Relaxed structures from a DFT study of Sn on Si's site at the C core of the basal 90° Shockley partial in SiC (P63mc)

They can include metastable forms and reference structures, such as a clean host or a free molecule. Learned potentials proposed many of the starting structures, and made any amorphous part.

The defect in the dipole's cell (C448Si447Sn, charge -1, net moment 1 μB), relaxed in r2SCAN:
896
Lattice="19.5527 -20.1928 -1.5565 17.7566 20.1928 1.5522 0 0 12.3107" pbc="T T T"
C 17.57 -17.967 -0.025
Si 19.36 -17.342 -0.023
C 19.447 -15.449 -0.021
Si 15.934 -14.8 -0.018
Si 21.234 -14.819 -0.022
C 15.968 -12.912 -0.016
C 21.279 -12.917 -0.019
Si 14.204 -12.283 -0.014
Si 19.509 -12.288 -0.017
Si 24.843 -12.294 -0.022
C 14.208 -10.413 -0.012
C 19.522 -10.398 -0.014
C 24.862 -10.385 -0.016
Si 12.434 -9.802 -0.012
Si 17.745 -9.772 -0.013
Si 28.432 -9.754 -0.016
Si 23.082 -9.748 -0.015
C 12.425 -7.935 -0.016
C 17.731 -7.884 -0.01
C 23.079 -7.839 -0.011
C 28.445 -7.825 -0.01
Si 8.89 -7.335 -0.02
Si 14.188 -7.306 -0.013
Si 19.497 -7.244 -0.01
Si 24.861 -7.192 -0.01
Si 30.238 -7.204 -0.019
C 8.901 -5.477 -0.038
C 14.162 -5.442 -0.013
C 19.452 -5.357 -0.008
C 24.836 -5.281 -0.004
C 30.265 -5.287 -0.024
Si 10.676 -4.9 -0.003
Si 5.422 -4.792 -0.024
Si 15.898 -4.764 -0.005
Si 21.212 -4.706 -0.009
Si 32.086 -4.691 -0.017
Si 26.624 -4.614 0.029
C 10.707 -3.075 0.021
C 5.499 -2.91 -0.026
C 15.814 -2.877 -0.003
C 21.104 -2.812 -0.013
C 32.166 -2.785 -0.024
Si 14.031 -2.278 0.009
Si 3.783 -2.228 -0.017
Si 19.285 -2.201 -0.006
Si 24.648 -2.113 0.011
Si 30.378 -2.108 -0.034
C 13.831 -0.392 0.005
C 3.932 -0.328 -0.017
C 19.083 -0.317 -0.009
C 36.001 -0.305 -0.019
C 26.57 -2.681 0.089
Si 12.014 0.199 0.124
Si 27.168 0.539 0.37
Sn 8.631 0.201 1.158
C 8.146 -2.895 1.438
Si 25.079 0.537 1.403
C 8.797 2.312 1.444
C 20.219 -17.977 1.519
Si 22.025 -17.355 1.52
C 22.108 -15.458 1.519
C 16.8 -15.436 1.519
Si 18.578 -14.809 1.517
Si 23.907 -14.836 1.518
C 13.323 -12.889 1.526
C 18.621 -12.915 1.521
C 23.946 -12.925 1.52
Si 16.855 -12.287 1.522
Si 22.173 -12.288 1.521
C 11.55 -10.417 1.529
C 16.863 -10.407 1.526
C 22.19 -10.389 1.524
C 27.537 -10.395 1.524
Si 9.775 -9.806 1.527
Si 15.088 -9.788 1.528
Si 20.408 -9.761 1.526
Si 25.758 -9.744 1.524
C 9.774 -7.943 1.518
C 15.075 -7.911 1.53
C 20.397 -7.863 1.529
C 25.764 -7.824 1.528
Si 11.547 -7.345 1.531
Si 16.835 -7.269 1.53
Si 22.171 -7.222 1.529
Si 27.552 -7.183 1.533
C 11.545 -5.498 1.537
C 6.289 -5.416 1.514
C 16.795 -5.392 1.532
C 22.128 -5.329 1.531
C 27.562 -5.264 1.545
Si 8.066 -4.803 1.49
Si 13.294 -4.839 1.535
Si 18.543 -4.733 1.532
Si 23.899 -4.672 1.533
Si 29.389 -4.654 1.529
C 13.271 -2.989 1.542
C 2.897 -2.858 1.526
C 18.441 -2.844 1.532
C 23.785 -2.779 1.535
C 29.458 -2.758 1.528
Si 6.406 -2.27 1.49
Si 16.639 -2.231 1.544
Si 21.948 -2.174 1.533
Si 33.119 -2.175 1.519
C 6.525 -0.407 1.481
C 1.327 -0.312 1.535
C 16.441 -0.348 1.537
C 21.701 -0.293 1.53
C 33.356 -0.283 1.492
Si 3.129 0.311 1.536
Si 19.899 0.323 1.541
Si 35.156 0.334 1.513
Si 29.924 0.393 1.519
C 3.329 2.205 1.53
C 19.719 2.217 1.544
Si 5.149 2.822 1.522
Si 10.65 2.75 1.535
Si 21.461 2.864 1.541
Si 31.852 2.891 1.537
C 5.228 4.722 1.528
C 10.646 4.667 1.537
C 16.047 4.692 1.546
C 21.389 4.75 1.546
C 31.916 4.775 1.538
Si 7.033 5.341 1.516
Si 12.438 5.291 1.548
Si 17.819 5.342 1.545
Si 28.42 5.456 1.546
C 12.431 7.215 1.544
C 17.788 7.242 1.544
C 7.065 7.256 1.531
C 23.114 7.286 1.548
C 28.422 7.319 1.542
Si 10.646 7.856 1.541
Si 16 7.854 1.546
Si 21.337 7.89 1.545
Si 26.648 7.917 1.549
C 10.656 9.776 1.542
C 16.003 9.755 1.544
C 21.33 9.77 1.543
C 26.644 9.777 1.542
Si 14.227 10.396 1.544
Si 19.558 10.397 1.542
Si 24.87 10.392 1.542
C 14.254 12.305 1.544
C 19.578 12.29 1.54
C 24.874 12.262 1.536
Si 16.044 12.926 1.543
Si 21.355 12.908 1.538
C 16.101 14.822 1.542
C 21.4 14.791 1.536
Si 17.898 15.451 1.54
C 18.007 17.348 1.541
Si 16.257 17.993 1.541
Si 11.53 -2.406 1.569
Si 27.665 -2.092 1.604
Si 14.594 0.23 1.583
C 14.351 2.135 1.559
C 30.078 2.286 1.553
C 24.906 2.388 1.55
Si 16.123 2.794 1.554
Si 26.656 2.992 1.6
C 26.659 4.847 1.572
Si 23.139 5.406 1.551
C 11.543 -0.59 1.671
C 28.156 -0.239 1.734
C 8.908 -5.467 3.033
C 5.535 -2.89 3.047
Si 9.017 -2.311 3.012
Si 24.688 -2.117 3.043
C 9.213 -0.454 3.017
C 30.818 -0.25 3.009
C 24.415 -0.235 3
Si 22.556 0.361 3.049
Si 32.56 0.359 3.044
Si 7.879 2.799 3.028
C 17.565 -17.966 3.054
Si 19.355 -17.339 3.055
C 19.443 -15.447 3.056
Si 15.944 -14.786 3.059
Si 21.231 -14.817 3.056
C 15.975 -12.904 3.062
C 21.277 -12.916 3.058
Si 14.207 -12.285 3.066
Si 19.507 -12.288 3.061
Si 24.845 -12.295 3.059
C 14.21 -10.416 3.068
C 19.521 -10.398 3.065
C 24.863 -10.386 3.062
Si 12.436 -9.806 3.068
Si 17.744 -9.773 3.067
Si 28.433 -9.752 3.065
Si 23.082 -9.748 3.063
C 12.431 -7.944 3.069
C 17.728 -7.884 3.071
C 23.08 -7.84 3.067
C 28.445 -7.824 3.073
Si 8.895 -7.328 3.05
Si 14.189 -7.305 3.074
Si 19.495 -7.245 3.069
Si 24.861 -7.193 3.067
Si 30.238 -7.204 3.074
C 14.164 -5.44 3.082
C 19.448 -5.358 3.073
C 24.838 -5.285 3.068
C 30.267 -5.287 3.08
Si 10.675 -4.875 3.074
Si 5.437 -4.778 3.054
Si 15.906 -4.77 3.077
Si 21.209 -4.708 3.071
Si 32.092 -4.698 3.069
Si 26.627 -4.617 3.074
C 10.698 -3.03 3.097
C 15.828 -2.9 3.084
C 21.095 -2.817 3.071
C 32.185 -2.803 3.071
C 26.577 -2.685 3.076
Si 14.045 -2.277 3.087
Si 3.809 -2.224 3.059
Si 19.277 -2.204 3.076
Si 30.415 -2.112 3.064
C 13.883 -0.466 3.099
C 3.992 -0.328 3.07
C 19.059 -0.322 3.074
C 35.994 -0.302 3.063
Si 0.495 0.324 3.077
Si 5.81 0.278 3.057
Si 17.248 0.291 3.085
C 11.474 2.056 3.107
C 6.04 2.173 3.053
C 17.057 2.188 3.084
C 22.35 2.248 3.081
C 32.704 2.252 3.069
C 27.521 2.377 3.145
Si 13.358 2.662 3.093
Si 18.809 2.833 3.08
Si 24.065 2.931 3.1
Si 34.478 2.868 3.066
Si 29.271 2.997 3.089
C 13.326 4.616 3.085
C 7.92 4.701 3.06
C 18.729 4.723 3.081
C 24.024 4.803 3.1
C 29.294 4.848 3.079
Si 9.737 5.296 3.079
Si 15.118 5.292 3.084
Si 20.488 5.371 3.082
Si 25.776 5.447 3.106
Si 31.065 5.432 3.077
C 9.747 7.223 3.081
C 15.103 7.213 3.083
C 20.457 7.262 3.082
C 25.766 7.313 3.091
Si 13.321 7.849 3.083
Si 7.969 7.879 3.075
Si 18.674 7.873 3.081
Si 23.991 7.909 3.086
Si 29.308 7.915 3.082
C 13.328 9.761 3.083
C 18.671 9.764 3.081
C 23.986 9.777 3.08
Si 11.552 10.419 3.082
Si 16.897 10.393 3.081
Si 22.217 10.402 3.079
C 11.571 12.344 3.083
C 16.924 12.295 3.08
C 22.232 12.288 3.076
Si 13.37 12.949 3.081
Si 18.706 12.921 3.079
Si 24.009 12.897 3.073
C 13.416 14.85 3.08
C 18.763 14.812 3.078
Si 20.551 15.44 3.076
Si 15.227 15.465 3.08
C 15.331 17.364 3.078
Si 18.915 17.983 3.081
Si 11.011 0.157 3.219
Si 27.873 0.565 3.439
C 8.119 -2.978 4.527
Si 8.415 0.239 4.483
Si 29.967 0.539 4.466
C 20.217 -17.976 4.59
Si 22.022 -17.352 4.592
C 22.105 -15.456 4.592
C 16.796 -15.438 4.597
Si 18.575 -14.809 4.596
Si 23.904 -14.836 4.591
C 13.32 -12.896 4.605
C 18.619 -12.915 4.599
C 23.944 -12.925 4.595
Si 16.854 -12.286 4.603
Si 22.171 -12.287 4.597
C 11.551 -10.417 4.607
C 16.863 -10.406 4.606
C 22.19 -10.388 4.601
C 27.537 -10.395 4.602
Si 9.776 -9.808 4.601
Si 15.088 -9.786 4.609
Si 20.409 -9.76 4.604
Si 25.759 -9.743 4.602
C 9.774 -7.946 4.59
C 15.075 -7.909 4.614
C 20.399 -7.861 4.607
C 25.764 -7.821 4.606
Si 11.546 -7.341 4.605
Si 16.835 -7.267 4.613
Si 22.174 -7.219 4.606
Si 27.547 -7.173 4.612
C 11.539 -5.49 4.613
C 6.281 -5.437 4.59
C 16.793 -5.39 4.62
C 22.135 -5.324 4.608
C 27.539 -5.239 4.623
Si 8.056 -4.843 4.569
Si 13.275 -4.813 4.617
Si 18.541 -4.732 4.614
Si 23.91 -4.665 4.606
Si 29.343 -4.603 4.605
C 2.907 -2.854 4.6
C 13.228 -2.936 4.633
C 18.436 -2.843 4.619
C 23.819 -2.763 4.598
C 29.341 -2.63 4.6
Si 6.429 -2.271 4.584
Si 16.634 -2.228 4.621
Si 21.959 -2.172 4.603
Si 33.13 -2.176 4.6
C 6.629 -0.372 4.619
C 1.362 -0.313 4.617
C 16.431 -0.346 4.637
C 21.701 -0.292 4.58
C 33.357 -0.284 4.598
Si 14.581 0.241 4.611
Si 3.188 0.307 4.63
Si 19.895 0.324 4.602
Si 35.153 0.336 4.604
Si 25.119 0.389 4.599
C 8.748 2.127 4.569
C 14.361 2.143 4.623
C 3.352 2.2 4.617
C 19.714 2.217 4.617
C 24.953 2.287 4.631
C 30.135 2.389 4.616
Si 10.628 2.711 4.639
Si 5.181 2.799 4.618
Si 16.128 2.797 4.617
Si 21.454 2.864 4.617
Si 31.885 2.934 4.61
C 10.628 4.639 4.631
C 5.239 4.707 4.614
C 16.051 4.694 4.621
C 21.386 4.751 4.62
C 26.657 4.834 4.647
C 31.935 4.805 4.613
Si 7.043 5.33 4.61
Si 12.433 5.278 4.621
Si 17.821 5.344 4.618
Si 23.133 5.419 4.626
Si 28.42 5.446 4.629
C 12.426 7.208 4.62
C 17.789 7.244 4.619
C 7.068 7.25 4.615
C 23.111 7.294 4.624
C 28.422 7.313 4.623
Si 10.646 7.857 4.62
Si 16.002 7.856 4.617
Si 21.335 7.894 4.62
Si 26.648 7.916 4.627
C 10.656 9.777 4.62
C 16.004 9.757 4.618
C 21.33 9.774 4.617
C 26.644 9.776 4.618
Si 14.228 10.399 4.619
Si 19.559 10.4 4.618
Si 24.872 10.395 4.617
C 14.254 12.308 4.62
C 19.582 12.293 4.616
C 24.877 12.267 4.611
Si 16.045 12.928 4.618
Si 21.36 12.914 4.615
C 16.102 14.824 4.618
C 21.411 14.799 4.612
Si 17.899 15.453 4.617
C 18.008 17.351 4.619
Si 16.256 17.994 4.619
Si 11.466 -2.383 4.674
Si 27.384 -2.062 4.671
Si 26.663 2.974 4.673
C 26.895 -0.231 4.797
C 10.981 -0.574 4.991
C 9.482 -0.561 5.733
Si 8.996 -2.387 6.046
C 17.567 -17.967 6.127
Si 19.355 -17.34 6.128
C 19.443 -15.447 6.132
Si 15.933 -14.799 6.137
Si 21.229 -14.816 6.131
C 15.968 -12.911 6.14
C 21.276 -12.915 6.135
Si 14.204 -12.283 6.142
Si 19.507 -12.287 6.138
Si 24.844 -12.295 6.133
C 14.207 -10.414 6.145
C 19.521 -10.397 6.142
C 24.863 -10.386 6.139
Si 12.434 -9.801 6.148
Si 17.745 -9.771 6.145
Si 28.434 -9.751 6.14
Si 23.082 -9.748 6.141
C 17.731 -7.883 6.15
C 23.08 -7.839 6.145
C 28.445 -7.823 6.145
Si 8.893 -7.35 6.126
Si 19.497 -7.243 6.147
Si 24.861 -7.192 6.145
Si 30.238 -7.203 6.136
C 8.906 -5.504 6.108
C 30.265 -5.286 6.131
Si 5.428 -4.796 6.126
Si 21.212 -4.705 6.147
Si 32.086 -4.69 6.138
C 5.517 -2.908 6.114
C 21.102 -2.811 6.146
C 32.165 -2.785 6.131
Si 3.809 -2.23 6.143
Si 30.377 -2.108 6.121
C 24.237 -0.259 6.102
C 36.008 -0.305 6.133
C 30.638 -0.217 6.073
Si 0.496 0.324 6.143
Si 22.492 0.352 6.128
Si 32.49 0.369 6.115
C 32.69 2.254 6.147
Si 7.929 2.752 6.135
Si 34.471 2.866 6.146
C 7.937 4.673 6.148
Si 24.004 12.885 6.149
C 12.425 -7.934 6.151
Si 14.183 -7.294 6.152
C 14.151 -5.421 6.161
C 19.451 -5.356 6.151
C 24.836 -5.281 6.151
Si 10.667 -4.898 6.158
Si 15.892 -4.758 6.156
Si 26.624 -4.614 6.184
C 10.676 -3.073 6.189
C 15.8 -2.869 6.166
C 26.57 -2.681 6.244
Si 14.014 -2.263 6.173
Si 19.281 -2.2 6.152
Si 24.648 -2.112 6.166
C 13.795 -0.38 6.191
C 4.059 -0.336 6.19
C 19.072 -0.316 6.157
Si 5.935 0.254 6.228
Si 17.25 0.301 6.166
C 11.669 2.125 6.168
C 6.077 2.156 6.175
C 17.055 2.195 6.162
C 22.341 2.248 6.151
C 27.51 2.356 6.225
Si 13.449 2.777 6.158
Si 18.811 2.835 6.157
Si 24.059 2.936 6.153
Si 29.263 2.946 6.171
C 13.368 4.679 6.162
C 18.73 4.725 6.159
C 24.022 4.805 6.158
C 29.288 4.817 6.165
Si 9.743 5.298 6.164
Si 15.146 5.325 6.159
Si 20.49 5.372 6.159
Si 25.776 5.444 6.18
Si 31.058 5.421 6.155
C 9.748 7.224 6.16
C 15.116 7.232 6.16
C 20.458 7.263 6.159
C 25.766 7.311 6.167
Si 7.97 7.88 6.154
Si 13.327 7.852 6.157
Si 18.676 7.875 6.157
Si 23.991 7.908 6.162
Si 29.308 7.916 6.16
C 13.332 9.762 6.157
C 18.672 9.765 6.156
C 23.985 9.776 6.156
Si 11.555 10.415 6.159
Si 16.897 10.394 6.156
Si 22.215 10.399 6.156
C 11.577 12.334 6.161
C 16.924 12.296 6.156
C 22.228 12.282 6.153
Si 13.373 12.946 6.16
Si 18.707 12.921 6.155
C 13.422 14.847 6.162
C 18.765 14.813 6.154
Si 20.554 15.441 6.151
Si 15.23 15.464 6.158
C 15.337 17.362 6.158
Si 18.924 17.984 6.157
Si 12.003 0.225 6.274
Si 27.168 0.539 6.524
Si 9.437 0.21 7.456
Si 8.043 -4.881 7.63
C 8.079 -3.038 7.559
C 33.353 -0.283 7.644
Si 25.079 0.538 7.557
C 8.955 2.112 7.611
C 20.209 -17.977 7.666
Si 22.012 -17.35 7.664
C 22.1 -15.454 7.668
C 16.799 -15.436 7.674
Si 18.576 -14.809 7.672
Si 23.898 -14.831 7.662
C 13.323 -12.89 7.681
C 18.619 -12.914 7.676
C 23.941 -12.921 7.669
Si 16.854 -12.286 7.678
Si 22.17 -12.286 7.674
C 11.55 -10.419 7.686
C 16.862 -10.406 7.682
C 22.189 -10.387 7.679
C 27.539 -10.394 7.677
Si 9.775 -9.809 7.682
Si 15.088 -9.785 7.684
Si 20.408 -9.76 7.681
Si 25.759 -9.743 7.678
C 9.773 -7.946 7.674
C 15.075 -7.906 7.687
C 20.398 -7.863 7.685
C 25.765 -7.823 7.683
Si 11.542 -7.333 7.692
Si 16.834 -7.264 7.687
Si 22.172 -7.222 7.684
Si 27.552 -7.182 7.688
C 6.265 -5.452 7.668
C 11.527 -5.476 7.705
C 16.791 -5.381 7.692
C 22.129 -5.329 7.686
C 27.562 -5.263 7.7
Si 13.26 -4.796 7.697
Si 18.541 -4.73 7.689
Si 23.899 -4.672 7.688
Si 29.389 -4.654 7.684
C 2.897 -2.865 7.674
C 13.191 -2.908 7.715
C 18.433 -2.838 7.692
C 23.786 -2.779 7.69
C 29.458 -2.758 7.683
Si 6.385 -2.353 7.672
Si 11.42 -2.312 7.72
Si 16.63 -2.223 7.701
Si 21.95 -2.173 7.688
Si 33.119 -2.176 7.672
C 1.337 -0.314 7.68
C 16.409 -0.339 7.716
C 21.703 -0.291 7.685
Si 3.145 0.309 7.687
Si 14.584 0.274 7.738
Si 19.902 0.327 7.695
Si 35.151 0.335 7.661
Si 29.923 0.393 7.674
C 3.333 2.203 7.685
C 14.374 2.171 7.714
C 19.719 2.22 7.697
C 30.077 2.286 7.709
C 24.906 2.389 7.705
Si 5.16 2.809 7.684
Si 10.745 2.761 7.701
Si 16.144 2.813 7.704
Si 21.461 2.866 7.694
Si 31.852 2.891 7.692
C 5.23 4.713 7.684
C 10.675 4.668 7.702
C 16.058 4.707 7.701
C 21.389 4.752 7.699
C 26.659 4.847 7.727
C 31.915 4.775 7.693
Si 7.039 5.329 7.674
Si 12.46 5.311 7.702
Si 17.828 5.35 7.698
Si 23.14 5.407 7.705
Si 28.42 5.456 7.701
C 7.066 7.249 7.687
C 12.436 7.226 7.699
C 17.793 7.248 7.698
C 23.115 7.286 7.701
C 28.422 7.319 7.698
Si 10.649 7.859 7.699
Si 16.006 7.864 7.698
Si 21.337 7.89 7.698
Si 26.648 7.917 7.704
C 10.657 9.778 7.699
C 16.005 9.761 7.697
C 21.33 9.769 7.694
C 26.644 9.777 7.696
Si 14.228 10.398 7.698
Si 19.559 10.397 7.695
Si 24.869 10.389 7.694
C 14.255 12.307 7.699
C 19.579 12.29 7.694
C 24.873 12.258 7.689
Si 16.045 12.927 7.696
Si 21.356 12.907 7.692
C 16.103 14.822 7.696
C 21.404 14.791 7.688
Si 17.9 15.451 7.693
C 18.011 17.347 7.693
Si 16.26 17.993 7.694
Si 27.665 -2.091 7.759
C 11.193 -0.416 7.827
Si 26.657 2.992 7.755
C 6.746 -0.513 7.871
C 28.155 -0.239 7.889
C 8.252 -0.525 8.641
Si 8.815 -2.356 9.098
Si 7.923 2.737 9.144
C 17.564 -17.967 9.209
Si 19.353 -17.341 9.208
C 19.442 -15.448 9.211
Si 15.944 -14.787 9.215
Si 21.229 -14.816 9.209
C 15.974 -12.904 9.218
C 21.276 -12.915 9.213
Si 14.206 -12.285 9.221
Si 19.507 -12.288 9.216
Si 24.843 -12.292 9.207
C 14.209 -10.416 9.222
C 19.521 -10.398 9.22
C 24.862 -10.384 9.216
Si 12.435 -9.803 9.223
Si 17.744 -9.772 9.221
Si 28.433 -9.752 9.22
Si 23.082 -9.748 9.218
C 12.429 -7.939 9.223
C 17.73 -7.883 9.224
C 23.08 -7.839 9.222
C 28.445 -7.824 9.228
Si 8.892 -7.341 9.209
Si 14.186 -7.295 9.224
Si 19.496 -7.244 9.224
Si 24.862 -7.193 9.222
Si 30.238 -7.204 9.229
C 8.891 -5.486 9.192
C 14.154 -5.422 9.227
C 19.45 -5.356 9.226
C 24.839 -5.284 9.223
C 30.267 -5.287 9.236
Si 5.418 -4.812 9.216
Si 10.633 -4.836 9.223
Si 15.892 -4.755 9.231
Si 21.21 -4.707 9.225
Si 32.093 -4.698 9.224
Si 26.627 -4.617 9.229
C 5.499 -2.933 9.217
C 10.588 -2.942 9.245
C 15.797 -2.865 9.237
C 21.096 -2.816 9.225
C 32.185 -2.803 9.226
C 26.578 -2.685 9.231
Si 3.786 -2.242 9.216
Si 19.28 -2.201 9.229
Si 24.69 -2.116 9.198
Si 30.415 -2.112 9.22
C 3.954 -0.341 9.228
C 19.063 -0.317 9.226
C 30.818 -0.25 9.164
C 35.983 -0.304 9.209
C 24.417 -0.234 9.154
Si 0.478 0.323 9.216
Si 17.261 0.305 9.24
Si 22.559 0.362 9.203
Si 32.56 0.358 9.198
C 6.043 2.147 9.204
C 17.065 2.2 9.241
C 22.35 2.249 9.236
C 32.703 2.252 9.224
Si 18.817 2.841 9.236
Si 34.477 2.868 9.22
Si 29.271 2.997 9.244
C 7.933 4.663 9.191
C 13.367 4.678 9.244
C 18.733 4.729 9.237
C 29.294 4.848 9.235
Si 9.745 5.285 9.233
Si 15.147 5.328 9.242
Si 20.492 5.374 9.238
Si 31.065 5.431 9.233
C 9.748 7.217 9.236
C 15.116 7.235 9.238
C 20.459 7.264 9.237
C 25.766 7.313 9.247
Si 7.971 7.881 9.225
Si 13.326 7.855 9.24
Si 18.677 7.876 9.236
Si 23.991 7.907 9.241
Si 29.307 7.913 9.238
C 13.33 9.765 9.239
C 18.672 9.765 9.235
C 23.984 9.774 9.235
Si 11.553 10.421 9.237
Si 16.898 10.395 9.236
Si 22.212 10.394 9.234
C 11.571 12.346 9.239
C 16.922 12.295 9.235
C 22.222 12.274 9.231
Si 13.37 12.949 9.236
Si 18.705 12.918 9.233
Si 23.996 12.874 9.227
C 18.761 14.809 9.232
C 13.416 14.85 9.235
Si 20.549 15.433 9.228
Si 15.227 15.465 9.234
C 15.33 17.363 9.23
Si 18.917 17.981 9.23
Si 14.008 -2.257 9.252
C 13.737 -0.374 9.304
Si 5.751 0.249 9.253
C 11.656 2.12 9.276
C 27.521 2.376 9.301
Si 13.447 2.775 9.261
Si 24.065 2.932 9.255
C 24.024 4.804 9.255
Si 25.777 5.447 9.261
Si 11.864 0.215 9.396
Si 27.873 0.564 9.595
Si 8.309 0.213 10.421
Si 29.968 0.538 10.622
C 20.215 -17.977 10.745
Si 22.017 -17.351 10.743
C 22.105 -15.455 10.746
Si 23.903 -14.831 10.741
C 23.945 -12.922 10.747
C 11.527 -5.473 10.749
Si 8.027 -4.87 10.723
C 8.054 -3.019 10.678
C 21.706 -0.292 10.732
C 8.755 2.094 10.688
Si 5.155 2.816 10.744
Si 7.033 5.338 10.731
C 16.798 -15.439 10.753
Si 18.577 -14.811 10.753
C 13.319 -12.896 10.76
C 18.62 -12.916 10.755
Si 16.855 -12.287 10.758
Si 22.172 -12.287 10.752
C 11.549 -10.417 10.761
C 16.863 -10.407 10.76
C 22.189 -10.388 10.757
C 27.536 -10.397 10.755
Si 9.774 -9.805 10.76
Si 15.089 -9.787 10.759
Si 20.409 -9.76 10.758
Si 25.758 -9.743 10.756
C 9.771 -7.941 10.752
C 15.077 -7.909 10.759
C 20.4 -7.861 10.761
C 25.763 -7.822 10.762
Si 11.541 -7.332 10.753
Si 16.835 -7.266 10.762
Si 22.174 -7.219 10.761
Si 27.547 -7.173 10.767
C 6.262 -5.46 10.752
C 16.793 -5.384 10.765
C 22.136 -5.324 10.763
C 27.54 -5.24 10.779
Si 13.272 -4.816 10.767
Si 18.542 -4.731 10.765
Si 23.911 -4.665 10.761
Si 29.344 -4.603 10.761
C 2.888 -2.864 10.755
C 13.217 -2.94 10.775
C 18.437 -2.84 10.767
C 23.82 -2.763 10.752
C 29.341 -2.63 10.756
Si 11.457 -2.376 10.807
Si 6.377 -2.291 10.756
Si 16.638 -2.225 10.773
Si 21.961 -2.171 10.757
Si 33.13 -2.177 10.756
Si 27.384 -2.062 10.827
C 6.55 -0.39 10.802
C 1.314 -0.314 10.756
C 16.439 -0.34 10.775
C 33.356 -0.285 10.753
Si 3.109 0.311 10.759
Si 14.628 0.272 10.799
Si 19.904 0.326 10.754
Si 35.152 0.334 10.758
Si 25.119 0.389 10.754
C 3.327 2.204 10.754
C 14.387 2.17 10.794
C 19.716 2.219 10.773
C 24.953 2.287 10.787
C 30.136 2.388 10.772
Si 10.661 2.673 10.786
Si 16.15 2.815 10.785
Si 21.456 2.866 10.773
Si 31.886 2.933 10.766
Si 26.663 2.974 10.829
C 10.633 4.619 10.78
C 5.227 4.718 10.75
C 16.062 4.708 10.779
C 21.387 4.753 10.777
C 26.657 4.834 10.803
C 31.935 4.804 10.769
Si 12.436 5.286 10.781
Si 17.829 5.351 10.778
Si 23.133 5.419 10.782
Si 28.42 5.445 10.784
C 12.425 7.212 10.776
C 17.793 7.249 10.776
C 7.064 7.255 10.754
C 23.111 7.294 10.78
C 28.422 7.312 10.778
Si 10.645 7.859 10.773
Si 16.006 7.863 10.777
Si 21.335 7.892 10.777
Si 26.649 7.916 10.783
C 10.656 9.778 10.774
C 16.005 9.761 10.776
C 21.327 9.769 10.774
C 26.645 9.776 10.775
Si 14.228 10.399 10.776
Si 19.556 10.396 10.775
Si 24.87 10.389 10.773
C 14.254 12.309 10.775
C 19.575 12.287 10.773
C 24.872 12.258 10.768
Si 16.044 12.927 10.774
Si 21.351 12.901 10.771
C 16.1 14.822 10.773
C 21.395 14.782 10.768
Si 17.897 15.45 10.77
C 18.004 17.348 10.768
Si 16.252 17.993 10.769
C 11.058 -0.544 11.021
C 26.895 -0.231 10.953
C 9.515 -0.64 11.517
Si 9.034 -2.404 12.119
C 30.64 -0.217 12.229
Si 7.859 2.817 12.229
C 24.237 -0.259 12.258
Si 0.485 0.323 12.302
Si 5.73 0.285 12.301
Si 17.267 0.299 12.318
Si 22.492 0.351 12.284
Si 32.493 0.368 12.272
C 11.639 2.097 12.343
C 6.016 2.183 12.288
C 17.06 2.194 12.323
C 22.341 2.247 12.307
C 32.692 2.253 12.303
Si 13.434 2.766 12.331
Si 18.814 2.835 12.318
Si 24.059 2.936 12.309
Si 29.263 2.945 12.327
Si 34.474 2.864 12.303
C 7.91 4.713 12.264
C 13.359 4.67 12.319
C 18.731 4.725 12.317
C 24.022 4.805 12.314
C 29.288 4.817 12.321
Si 9.733 5.297 12.304
Si 15.14 5.321 12.317
Si 20.491 5.372 12.317
Si 25.776 5.444 12.335
Si 31.058 5.421 12.31
C 9.746 7.224 12.31
C 15.113 7.228 12.314
C 20.458 7.263 12.317
C 25.766 7.311 12.323
Si 13.324 7.849 12.316
Si 7.968 7.878 12.302
Si 18.675 7.874 12.317
Si 23.991 7.907 12.319
Si 29.307 7.916 12.314
C 13.33 9.76 12.314
C 18.671 9.763 12.315
C 23.985 9.775 12.314
Si 11.555 10.415 12.314
Si 16.896 10.393 12.316
Si 22.212 10.394 12.313
C 11.577 12.333 12.316
C 16.921 12.294 12.314
C 22.221 12.273 12.31
Si 13.373 12.946 12.316
Si 18.703 12.918 12.312
Si 23.996 12.871 12.308
C 13.422 14.846 12.317
C 18.758 14.809 12.311
Si 20.545 15.433 12.308
Si 15.23 15.464 12.313
C 15.337 17.362 12.313
Si 18.908 17.981 12.309
C 27.51 2.355 12.38
